Relaxed structures from a DFT study of interstitial H in amorphous In-Ga-Zn oxide (In:Ga:Zn = 1:1:2)

They can include metastable forms and reference structures, such as a clean host or a free molecule. Learned potentials proposed many of the starting structures, and made any amorphous part.

A periodic cell (Ga18HIn18O90Zn36, charge +1), relaxed in r2SCAN:
163
Lattice="12.8336 0 0 0 12.8336 0 0 0 12.8336" pbc="T T T"
O 3.059 7.204 0.101
Zn 4.903 7.923 0.076
O 7.811 9.37 0.059
Zn 5.703 12.337 0.07
O 2.2 12.621 0.054
O 11.457 5.396 0.166
O 8.09 5.921 0.228
Zn 11.78 1.671 0.532
O 7.591 12.699 0.678
Zn 8.089 7.657 1.045
Ga 8.278 1.64 1.132
O 12.465 12.728 1.149
O 3.594 2.139 1.15
O 0.65 7.185 1.236
O 10.103 7.88 1.224
O 1.606 10.062 1.341
Zn 3.071 11.238 1.347
Ga 2.104 1.089 1.422
O 10.104 1.402 1.413
O 0.76 2.393 1.428
O 9.933 10.704 1.395
Zn 7.921 10.828 1.41
O 5.514 4.633 1.522
Ga 2.223 6.255 1.508
O 4.883 11.533 1.608
In 11.597 6.572 1.93
O 5.446 7.791 1.89
Zn 4.086 3.568 2.313
In 10.792 12.419 2.293
Zn 10.356 9.229 2.61
Zn 0.718 3.8 2.696
O 2.494 4.819 2.732
O 7.811 2.108 2.829
In 6.317 5.996 2.832
Zn 1.07 8.836 2.831
O 2.487 0.034 2.921
O 7.955 7.216 2.926
O 2.623 7.527 3.057
O 7.106 10.586 3.14
O 12.207 5.072 3.223
O 12.005 8.449 3.221
Ga 4.38 8.174 3.308
Ga 5.378 11.165 3.346
Zn 1.021 11.909 3.671
O 9.291 12.486 3.725
Zn 6.519 2.896 3.923
O 12.137 12.64 3.935
O 4.206 9.857 3.997
O 4.632 2.773 4.068
Zn 3.737 0.891 4.213
O 9.406 9.427 4.321
Ga 8.442 11.002 4.341
In 9.212 1.665 4.394
O 7.118 4.779 4.444
O 4.891 6.651 4.368
O 1.06 10.137 4.412
H 12.309 2.508 4.58
O 10.022 3.556 4.58
In 2.871 5.943 4.595
Ga 8.502 7.813 4.553
O 5.318 12.56 4.558
O 0.25 3.063 4.775
Zn 11.955 9.499 4.861
O 9.809 6.548 4.968
Ga 12.261 4.832 5.055
Ga 8.95 4.896 5.072
O 0.937 6 5.356
Zn 2.726 9.944 5.403
O 7.345 1.686 5.604
Ga 11.686 12.62 5.721
O 7.188 7.721 5.811
Ga 6.544 0.035 5.934
O 2.952 1.51 5.855
O 10.423 1.065 6.031
O 7.779 11.479 5.982
O 11.134 10.884 6.091
Zn 1.181 2.066 6.321
In 4.265 2.995 6.263
O 3.607 5 6.28
In 6.201 5.848 6.271
O 2.703 8.088 6.305
O 12.124 8.222 6.361
O 0.381 0.304 6.628
Ga 0.936 7.395 6.562
O 11.55 4.996 6.723
Zn 10.704 6.812 6.683
O 2.883 11.437 6.672
O 8.281 4.968 6.82
Zn 7.71 2.95 7.045
O 5.975 3.817 7.111
Zn 7.013 9.169 7.084
O 5.145 9.656 7.231
Zn 9.378 11.267 7.2
Ga 4.101 8.16 7.624
Zn 11.915 9.832 7.559
Ga 4.421 11.312 7.623
O 5.693 12.669 7.564
Ga 1.457 12.093 7.721
O 1.318 3.372 7.788
O 8.724 9.571 7.754
Zn 10.41 1.54 7.909
Zn 2.747 4.717 7.998
O 5.371 6.87 7.952
Zn 12.438 4.13 8.233
O 0.734 6.891 8.297
O 0.711 10.544 8.258
O 3.872 2.985 8.447
O 10.22 12.441 8.438
O 8.969 2.799 8.486
O 9.998 6.787 8.505
In 8.978 4.972 8.822
O 11.764 2.354 9.027
O 1.708 0.368 9.24
Zn 2.25 2.294 9.188
O 3.237 8.473 9.235
In 5.611 3.609 9.305
O 11.444 9.151 9.307
O 4.108 11.535 9.441
In 9.263 8.72 9.524
Ga 2 7.179 9.58
O 6.659 1.835 9.717
O 2.934 5.605 9.692
In 11.79 7.089 9.718
O 7.063 5.041 9.76
Zn 6.176 6.832 9.838
In 5.76 12.831 9.783
O 12.314 5.07 10.046
O 7.212 8.488 10.047
Zn 12.803 1.072 10.078
Zn 0.163 10.234 10.09
Ga 10.493 12.1 10.19
Zn 3.595 9.963 10.497
In 8.485 2.365 10.61
Zn 11.341 3.483 10.681
O 12.266 12.111 10.735
O 9.576 4.238 10.771
Zn 2.783 0.087 10.957
O 0.796 7.326 10.984
O 9.566 10.647 10.955
O 9.564 0.646 11.081
O 2.446 2.166 11.115
O 10.136 7.557 11.145
O 6.769 11.489 11.065
O 1.808 10.247 11.25
O 4.961 3.8 11.412
Ga 6.694 9.639 11.376
O 4.683 0.432 11.575
In 3.601 5.444 11.645
O 12.438 2.289 11.697
O 5.444 6.463 11.657
O 4.923 9.513 11.837
Zn 8.431 12.119 11.834
Zn 0.184 5.608 11.934
Zn 4.182 2.212 12.15
Zn 9.764 5.776 12.135
O 12.287 9.635 12.281
Zn 1.288 3.043 12.372
In 6.618 4.653 12.493
In 10.268 9.279 12.46
O 7.681 2.717 12.571
In 1.336 8.596 12.593
In 0.421 11.445 12.646
O 1.864 4.869 12.727

A periodic cell (Ga18HIn18O90Zn36, charge +1), relaxed in HSE06:
163
Lattice="12.8336 0 0 0 12.8336 0 0 0 12.8336" pbc="T T T"
O 3.048 7.199 0.085
Zn 4.896 7.912 0.072
O 7.815 9.365 0.061
Zn 5.704 12.356 0.096
O 2.187 12.625 0.057
O 11.462 5.405 0.168
O 8.087 5.91 0.199
Zn 11.788 1.662 0.525
O 7.592 12.692 0.672
Zn 8.107 7.635 1.036
Ga 8.276 1.633 1.133
O 3.586 2.15 1.141
O 12.45 12.715 1.141
O 0.654 7.185 1.223
O 10.115 7.878 1.221
O 1.609 10.056 1.329
Zn 3.061 11.252 1.341
Ga 2.108 1.095 1.423
O 10.097 1.388 1.387
O 0.764 2.391 1.421
O 9.938 10.7 1.401
Zn 7.928 10.819 1.415
Ga 2.227 6.267 1.5
O 5.548 4.62 1.566
O 4.873 11.538 1.621
In 11.611 6.581 1.916
O 5.429 7.774 1.891
Zn 4.085 3.567 2.314
In 10.779 12.423 2.281
Zn 10.359 9.224 2.613
Zn 0.704 3.801 2.685
O 2.49 4.83 2.72
O 7.795 2.072 2.828
Zn 1.076 8.846 2.829
O 2.48 0.053 2.925
In 6.306 6.012 2.859
O 7.944 7.216 2.923
O 2.626 7.526 3.047
O 7.101 10.598 3.141
O 12.207 5.093 3.222
O 12.013 8.456 3.217
Ga 4.375 8.177 3.306
Ga 5.377 11.166 3.351
Zn 1.014 11.921 3.669
O 9.288 12.478 3.716
Zn 6.529 2.918 3.912
O 12.112 12.595 3.925
O 4.216 9.853 3.998
O 4.64 2.78 4.068
Zn 3.748 0.898 4.225
O 9.388 9.42 4.311
Ga 8.439 10.998 4.337
In 9.178 1.632 4.408
O 4.883 6.662 4.37
O 1.081 10.145 4.408
O 7.118 4.796 4.455
Ga 8.503 7.803 4.545
H 12.257 2.599 4.613
O 9.969 3.51 4.565
In 2.886 5.941 4.576
O 5.313 12.547 4.574
O 0.241 3.094 4.772
Zn 11.99 9.501 4.866
O 9.798 6.538 4.973
Ga 8.959 4.881 5.067
Ga 12.331 4.894 5.051
O 0.968 6.059 5.336
Zn 2.741 9.959 5.411
O 7.332 1.67 5.618
Ga 11.675 12.613 5.711
O 7.198 7.717 5.811
Ga 6.537 0.021 5.948
O 2.966 1.538 5.858
O 10.408 1.043 6.034
O 7.783 11.48 5.975
O 11.134 10.878 6.094
Zn 1.182 2.067 6.303
In 4.263 3.027 6.252
O 3.559 4.992 6.265
In 6.251 5.853 6.299
O 2.71 8.118 6.331
O 12.138 8.223 6.365
O 0.387 0.295 6.591
Ga 0.957 7.422 6.574
O 11.581 5.007 6.695
Zn 10.709 6.805 6.684
O 2.888 11.442 6.697
O 8.296 4.956 6.819
Zn 7.698 2.951 7.041
O 5.968 3.834 7.1
Zn 7.013 9.158 7.091
Zn 9.374 11.258 7.202
O 5.147 9.664 7.261
Ga 4.109 8.166 7.636
Zn 11.917 9.828 7.563
O 5.705 12.651 7.585
Ga 4.419 11.314 7.65
Ga 1.446 12.101 7.714
O 1.318 3.361 7.787
O 8.714 9.572 7.784
Zn 10.387 1.523 7.916
O 5.382 6.879 7.943
Zn 2.736 4.716 8.001
Zn 12.441 4.123 8.224
O 0.74 6.897 8.296
O 0.697 10.564 8.264
O 3.885 3.012 8.443
O 8.947 2.792 8.493
O 9.999 6.764 8.512
O 10.216 12.426 8.45
In 8.972 4.958 8.822
O 11.753 2.353 9.013
O 1.693 0.376 9.228
Zn 2.278 2.278 9.167
O 3.24 8.465 9.243
In 5.618 3.603 9.308
O 11.443 9.138 9.306
In 9.27 8.71 9.532
O 4.103 11.55 9.462
Ga 1.994 7.183 9.585
O 6.644 1.832 9.735
O 7.057 5.038 9.716
O 2.928 5.615 9.695
In 11.788 7.088 9.715
In 5.768 12.821 9.798
Zn 6.189 6.825 9.853
O 12.306 5.08 10.039
Zn 12.792 1.074 10.076
O 7.233 8.473 10.066
Zn 0.158 10.245 10.094
Ga 10.486 12.097 10.199
Zn 3.597 9.956 10.505
In 8.47 2.363 10.615
Zn 11.343 3.483 10.66
O 12.256 12.114 10.745
O 9.568 4.22 10.759
Zn 2.788 0.089 10.956
O 0.786 7.338 10.979
O 9.578 10.642 10.97
O 6.78 11.475 11.044
O 9.541 0.646 11.063
O 2.456 2.154 11.103
O 10.146 7.564 11.145
O 1.804 10.244 11.259
O 4.971 3.806 11.418
Ga 6.708 9.634 11.379
O 4.694 0.428 11.583
In 3.601 5.44 11.632
O 12.438 2.296 11.691
O 5.44 6.44 11.667
O 4.939 9.497 11.829
Zn 8.427 12.111 11.828
Zn 0.187 5.618 11.929
Zn 4.184 2.21 12.139
Zn 9.769 5.763 12.126
O 12.287 9.642 12.291
Zn 1.297 3.034 12.359
In 6.606 4.639 12.536
In 10.276 9.276 12.463
O 7.677 2.716 12.575
In 1.326 8.599 12.589
O 1.87 4.865 12.704
In 0.418 11.442 12.651

A periodic cell (Ga18HIn18O90Zn36, charge +1), relaxed in r2SCAN:
163
Lattice="12.8336 0 0 0 12.8336 0 0 0 12.8336" pbc="T T T"
Zn 4.88 7.926 0.026
O 7.849 9.353 0.04
O 2.224 12.62 0.011
O 3.048 7.201 0.059
Zn 5.726 12.356 0.075
O 11.455 5.33 0.179
O 8.113 5.899 0.242
Zn 11.794 1.675 0.512
O 7.609 12.673 0.671
Zn 8.164 7.65 1.01
Ga 8.285 1.608 1.133
O 3.622 2.097 1.139
O 0.609 7.122 1.14
O 12.465 12.734 1.137
O 10.157 7.855 1.201
O 1.606 10.055 1.341
Zn 3.068 11.233 1.312
Ga 2.102 1.075 1.397
O 10.105 1.399 1.37
O 0.786 2.394 1.376
Ga 2.189 6.227 1.448
O 9.945 10.698 1.386
Zn 7.94 10.8 1.399
O 4.883 11.512 1.565
O 5.723 4.454 1.696
O 5.375 7.809 1.853
In 11.607 6.504 1.959
Zn 4.021 3.548 2.284
In 10.767 12.437 2.284
O 2.538 4.81 2.648
Zn 10.411 9.22 2.576
O 7.748 2.037 2.821
Zn 0.689 3.622 2.829
In 6.304 6.122 2.786
Zn 1.062 8.838 2.841
O 2.496 0.045 2.909
O 7.97 7.278 2.897
O 2.545 7.491 3.006
O 7.103 10.544 3.108
Ga 4.252 8.2 3.232
O 12.024 8.424 3.229
O 12.235 5.063 3.273
Ga 5.373 11.121 3.294
Zn 6.465 3.21 3.449
Zn 1.051 11.881 3.632
O 9.24 12.491 3.722
O 4.15 9.866 3.94
O 12.113 12.447 3.892
O 4.68 2.776 4.024
Zn 3.763 0.902 4.206
O 4.808 6.718 4.291
O 9.454 9.429 4.291
Ga 8.447 10.971 4.303
O 1.084 10.123 4.419
In 9.038 1.626 4.515
O 6.971 4.915 4.482
In 2.882 5.8 4.521
Ga 8.477 7.866 4.547
O 5.273 12.467 4.541
O 0.698 3.274 4.738
O 9.723 3.523 4.695
Zn 11.96 9.539 4.846
Ga 12.516 4.774 5.099
Ga 8.784 4.929 5.144
O 9.668 6.554 5.072
O 1.074 6.08 5.415
Zn 2.746 9.982 5.413
O 7.055 7.919 5.692
Ga 11.718 12.651 5.666
O 7.362 1.389 5.84
O 3.142 1.49 5.927
Ga 6.465 12.649 5.931
O 10.389 0.995 6.036
O 7.709 11.257 5.97
Zn 1.32 2.139 6.145
In 5.949 6.128 6.109
O 11.157 10.911 6.105
In 4.534 2.939 6.229
O 3.906 5.003 6.209
O 12.156 8.236 6.335
O 2.756 8.197 6.388
O 0.435 0.377 6.511
Zn 10.8 6.779 6.637
Ga 1.008 7.495 6.572
O 11.631 4.981 6.686
O 2.878 11.467 6.681
O 8.028 5.196 6.905
H 7.334 4.421 7.012
Zn 7.052 9.381 6.972
O 6.251 3.573 7.236
Zn 9.438 11.272 7.183
O 5.159 9.714 7.343
Zn 11.919 9.822 7.548
Zn 7.559 2.108 7.582
O 5.699 12.594 7.62
O 1.432 3.426 7.727
Ga 4.115 8.234 7.719
Ga 4.345 11.327 7.713
Ga 1.425 12.158 7.663
O 8.769 9.582 7.757
Zn 10.534 1.573 7.856
Zn 2.901 4.709 7.905
O 5.336 6.876 7.98
Zn 12.55 4.152 8.203
O 0.692 10.608 8.227
O 0.745 6.957 8.291
O 3.968 3.008 8.418
O 9.071 2.828 8.512
O 10.036 6.74 8.471
O 10.163 12.497 8.454
In 8.994 4.964 8.843
O 11.852 2.378 8.99
Zn 2.304 2.313 9.109
O 1.719 0.408 9.183
O 3.243 8.48 9.324
O 11.468 9.141 9.3
In 5.661 3.607 9.354
O 6.814 1.77 9.537
In 9.285 8.692 9.498
O 4.05 11.589 9.53
O 2.981 5.608 9.624
Ga 2.006 7.161 9.583
In 11.816 7.078 9.697
O 7.104 5.023 9.843
Zn 6.21 6.814 9.846
In 5.809 12.792 9.798
O 12.377 5.075 10.028
Zn 0.016 1.078 10.061
O 7.246 8.449 10.062
Zn 0.186 10.246 10.058
Ga 10.512 12.1 10.178
In 8.591 2.358 10.647
Zn 11.409 3.5 10.643
Zn 3.588 9.974 10.559
O 12.289 12.115 10.705
O 9.632 4.238 10.784
Zn 2.829 0.088 10.897
O 9.595 10.639 10.941
O 0.802 7.316 10.982
O 6.818 11.465 11.048
O 9.61 0.629 11.126
O 2.48 2.166 11.06
O 10.151 7.535 11.126
O 1.794 10.253 11.254
O 4.996 3.785 11.434
Ga 6.732 9.621 11.366
O 4.766 0.475 11.558
In 3.605 5.441 11.587
O 12.458 2.273 11.669
O 5.46 6.431 11.679
O 4.962 9.528 11.835
Zn 8.475 12.085 11.846
Zn 0.18 5.629 11.967
Zn 4.166 2.21 12.145
Zn 9.794 5.766 12.139
Zn 1.305 3.034 12.33
O 12.291 9.649 12.278
In 10.289 9.265 12.438
In 6.653 4.625 12.511
O 7.683 2.68 12.55
In 1.314 8.598 12.588
In 0.419 11.464 12.625
O 1.896 4.851 12.672

A periodic cell (Ga18HIn18O90Zn36, charge +1), relaxed in HSE06:
163
Lattice="12.8336 0 0 0 12.8336 0 0 0 12.8336" pbc="T T T"
O 3.038 7.199 0.042
Zn 4.872 7.915 0.018
O 7.853 9.349 0.041
O 2.214 12.626 0.017
Zn 5.727 12.389 0.111
O 11.46 5.345 0.18
O 8.108 5.891 0.214
Zn 11.806 1.663 0.511
O 7.612 12.672 0.667
Zn 8.181 7.63 1.002
Ga 8.291 1.608 1.137
O 3.625 2.11 1.132
O 0.617 7.122 1.13
O 12.448 12.717 1.131
O 10.168 7.854 1.198
O 1.612 10.049 1.327
Zn 3.06 11.247 1.305
Ga 2.117 1.083 1.399
O 10.105 1.387 1.359
O 0.795 2.388 1.373
Ga 2.198 6.238 1.439
O 9.947 10.697 1.394
Zn 7.946 10.793 1.4
O 4.874 11.522 1.581
O 5.74 4.465 1.714
In 11.623 6.512 1.944
O 5.355 7.796 1.852
Zn 4.031 3.548 2.29
In 10.757 12.437 2.281
O 2.555 4.827 2.64
Zn 10.408 9.213 2.579
O 7.75 2.025 2.823
Zn 0.676 3.626 2.818
In 6.288 6.137 2.798
Zn 1.068 8.853 2.836
O 2.494 0.064 2.916
O 7.954 7.277 2.892
O 2.546 7.495 2.999
O 7.1 10.562 3.109
Ga 4.245 8.207 3.228
O 12.032 8.435 3.221
O 12.238 5.081 3.267
Ga 5.372 11.124 3.301
Zn 6.484 3.225 3.441
Zn 1.042 11.904 3.635
O 9.245 12.488 3.729
O 4.158 9.864 3.942
O 12.095 12.431 3.886
O 4.698 2.779 4.024
Zn 3.784 0.907 4.216
O 4.799 6.733 4.293
O 9.435 9.423 4.281
Ga 8.445 10.971 4.301
O 1.101 10.139 4.412
In 9.03 1.612 4.527
O 6.952 4.938 4.487
In 2.891 5.806 4.507
Ga 8.467 7.862 4.539
O 5.277 12.456 4.559
O 0.699 3.279 4.723
O 9.667 3.516 4.685
Zn 11.993 9.538 4.848
Ga 12.541 4.787 5.087
O 9.64 6.55 5.088
Ga 8.759 4.929 5.152
O 1.1 6.083 5.409
Zn 2.752 9.991 5.422
O 7.051 7.921 5.687
Ga 11.713 12.646 5.661
O 7.385 1.349 5.859
O 3.156 1.517 5.926
Ga 6.468 12.63 5.948
O 10.405 1.005 6.029
O 7.71 11.241 5.969
Zn 1.323 2.144 6.134
In 5.942 6.151 6.106
O 11.162 10.907 6.107
In 4.532 2.963 6.223
O 3.912 5.012 6.194
O 12.169 8.229 6.331
O 2.748 8.211 6.404
O 0.446 0.364 6.481
Zn 10.798 6.768 6.636
Ga 1.015 7.487 6.576
O 11.653 4.986 6.665
O 2.881 11.468 6.705
O 7.999 5.179 6.909
H 7.309 4.41 7.013
Zn 7.05 9.379 6.973
O 6.247 3.54 7.235
Zn 9.444 11.253 7.19
O 5.153 9.719 7.366
Zn 11.935 9.81 7.547
Zn 7.549 2.091 7.593
O 5.71 12.577 7.64
O 1.44 3.431 7.72
Ga 4.109 8.242 7.728
Ga 4.344 11.33 7.735
Ga 1.417 12.166 7.661
O 8.757 9.579 7.785
Zn 10.522 1.565 7.863
Zn 2.905 4.717 7.907
O 5.328 6.885 7.969
Zn 12.557 4.152 8.195
O 0.678 10.629 8.237
O 0.743 6.958 8.292
O 3.974 3.04 8.423
O 9.058 2.821 8.523
O 10.032 6.713 8.478
O 10.165 12.486 8.459
In 8.976 4.95 8.839
O 11.854 2.38 8.98
Zn 2.321 2.308 9.091
O 1.709 0.419 9.174
O 3.231 8.482 9.325
O 11.464 9.125 9.293
In 5.67 3.591 9.356
In 9.289 8.679 9.504
O 4.048 11.601 9.547
O 6.803 1.762 9.559
O 2.975 5.625 9.629
Ga 1.994 7.168 9.588
In 11.808 7.074 9.695
O 7.094 5.017 9.813
In 5.816 12.779 9.815
Zn 6.216 6.808 9.851
O 12.371 5.085 10.025
Zn 0.008 1.081 10.066
O 7.263 8.433 10.078
Zn 0.176 10.254 10.064
Ga 10.507 12.1 10.183
Zn 11.41 3.502 10.623
Zn 3.587 9.97 10.564
In 8.58 2.359 10.653
O 12.279 12.119 10.716
O 9.623 4.224 10.771
Zn 2.832 0.094 10.895
O 0.789 7.33 10.978
O 9.609 10.637 10.955
O 6.834 11.45 11.023
O 9.59 0.63 11.107
O 2.486 2.157 11.053
O 10.159 7.544 11.125
O 1.789 10.252 11.264
O 5.005 3.789 11.435
Ga 6.743 9.616 11.366
O 4.78 0.472 11.566
In 3.606 5.437 11.575
O 12.455 2.283 11.668
O 5.453 6.411 11.684
O 4.975 9.512 11.823
Zn 8.471 12.081 11.839
Zn 0.186 5.639 11.964
Zn 4.168 2.211 12.133
Zn 9.798 5.752 12.13
Zn 1.309 3.027 12.323
O 12.29 9.657 12.287
In 10.296 9.263 12.44
In 6.644 4.618 12.534
O 7.687 2.684 12.557
In 1.304 8.6 12.584
In 0.418 11.462 12.628
O 1.905 4.849 12.655

A periodic cell (Ga18HIn18O90Zn36, charge -1), relaxed in r2SCAN:
163
Lattice="12.8336 0 0 0 12.8336 0 0 0 12.8336" pbc="T T T"
O 3.07 7.227 0.078
Zn 4.922 7.948 0.085
O 7.694 9.249 0.056
O 2.18 12.608 0.062
O 11.427 5.342 0.199
O 8.141 5.908 0.207
Zn 5.676 12.452 0.168
Zn 11.832 1.725 0.625
O 9.616 11.005 0.744
O 7.48 12.821 0.795
Zn 8.179 7.621 1.049
Ga 8.261 1.708 1.144
O 0.621 7.036 1.088
O 3.658 2.047 1.178
O 10.174 7.987 1.242
O 12.516 12.761 1.289
Ga 2.114 1.071 1.442
O 10.102 1.408 1.386
O 0.81 2.413 1.421
O 1.554 10.041 1.417
Zn 7.747 10.719 1.358
Zn 3.015 11.229 1.421
O 5.528 4.622 1.484
Ga 2.237 6.204 1.451
O 4.843 11.5 1.624
O 5.419 7.801 1.912
In 11.614 6.463 2.001
In 10.613 12.286 2.044
Zn 4.133 3.517 2.303
Zn 10.676 9.214 2.606
O 2.543 4.77 2.667
O 7.91 2.286 2.845
In 6.28 5.998 2.816
Zn 0.762 3.626 2.896
O 7.978 7.127 2.892
Zn 1.061 8.738 2.931
O 2.33 12.791 2.931
O 2.592 7.455 2.999
O 7.085 10.574 3.131
O 11.666 10.799 3.056
Zn 0.637 11.682 3.248
O 12.128 4.907 3.297
Ga 4.309 8.144 3.309
O 12.112 8.063 3.345
Ga 5.346 11.113 3.355
O 9.289 12.47 3.647
Zn 6.52 2.889 3.971
O 4.175 9.822 3.997
O 4.623 2.705 4.064
H 12.498 0.104 4.222
O 9.425 9.402 4.211
Zn 3.598 0.78 4.268
Ga 8.482 10.969 4.285
In 9.142 1.569 4.433
O 4.831 6.637 4.351
O 1.104 10.126 4.407
O 6.991 4.833 4.492
In 2.895 5.775 4.537
Ga 8.471 7.842 4.494
O 5.211 12.457 4.601
O 0.76 3.317 4.823
Zn 11.975 9.595 4.777
O 9.755 6.559 4.973
Ga 12.562 4.832 5.116
Ga 8.753 5.049 5.254
O 1.056 6.166 5.346
O 9.308 3.367 5.418
Zn 2.728 10.055 5.412
O 7.235 1.542 5.546
O 7.063 7.85 5.659
Ga 11.864 12.703 5.695
O 7.77 11.4 5.929
Ga 6.48 12.759 5.938
O 10.445 0.978 5.987
O 3.036 1.432 5.972
O 11.224 10.999 6.093
Zn 1.253 2.158 6.264
In 4.375 2.914 6.283
O 3.755 4.966 6.264
In 6.059 5.911 6.275
O 12.147 8.299 6.322
O 2.741 8.242 6.372
Zn 10.789 6.824 6.622
Ga 0.996 7.546 6.553
O 11.654 5.018 6.691
O 2.905 11.481 6.746
O 0.392 0.455 6.794
Zn 7.871 2.93 6.859
Zn 7.079 9.292 6.941
O 8.082 5.411 6.957
O 6.101 3.719 7.106
Zn 9.462 11.311 7.131
O 5.201 9.708 7.297
Zn 11.96 9.873 7.534
O 8.815 9.581 7.647
O 5.752 12.63 7.628
Ga 4.117 8.248 7.674
Ga 4.431 11.334 7.706
Zn 10.441 1.593 7.846
O 1.384 3.418 7.842
Ga 1.484 12.17 7.773
Zn 2.848 4.723 7.985
O 5.304 6.881 7.991
Zn 12.488 4.156 8.244
O 0.759 6.959 8.269
O 0.72 10.62 8.286
O 8.98 2.859 8.449
O 10.151 12.521 8.436
O 3.931 2.996 8.467
O 10.081 6.779 8.47
In 8.943 5.018 8.816
O 11.769 2.378 9.028
Zn 2.285 2.329 9.219
O 1.722 0.401 9.319
In 5.717 3.556 9.274
O 3.232 8.527 9.278
O 11.501 9.147 9.276
In 9.297 8.729 9.44
O 4.136 11.566 9.521
Ga 2.004 7.211 9.579
O 2.952 5.649 9.668
In 11.827 7.086 9.693
O 6.723 1.797 9.773
Zn 6.187 6.849 9.828
O 7.071 5.042 9.855
In 5.853 12.788 9.873
O 7.237 8.5 9.988
Zn 12.773 1.067 10.079
O 12.382 5.086 10.078
Zn 0.153 10.252 10.101
Ga 10.419 12.08 10.164
In 8.559 2.346 10.602
Zn 3.564 9.994 10.555
Zn 11.395 3.515 10.692
O 9.615 4.241 10.735
O 9.545 10.543 10.773
O 12.204 12.115 10.752
Zn 2.81 0.113 10.995
O 0.8 7.371 10.981
O 9.541 0.593 11.133
O 2.476 2.195 11.147
O 10.148 7.538 11.109
O 6.871 11.493 11.174
Ga 6.707 9.635 11.333
O 1.776 10.27 11.292
O 4.983 3.809 11.386
O 4.701 0.457 11.603
In 3.637 5.466 11.606
O 12.436 2.274 11.726
O 5.471 6.493 11.659
O 4.937 9.507 11.806
Zn 0.192 5.696 12.029
Zn 9.792 5.761 12.092
Zn 8.553 12.056 12.084
Zn 4.2 2.252 12.165
O 12.266 9.667 12.33
Zn 1.286 3.067 12.369
In 6.651 4.681 12.432
In 10.24 9.277 12.379
O 7.736 2.772 12.552
In 1.312 8.612 12.632
O 1.917 4.867 12.684
In 0.374 11.488 12.664
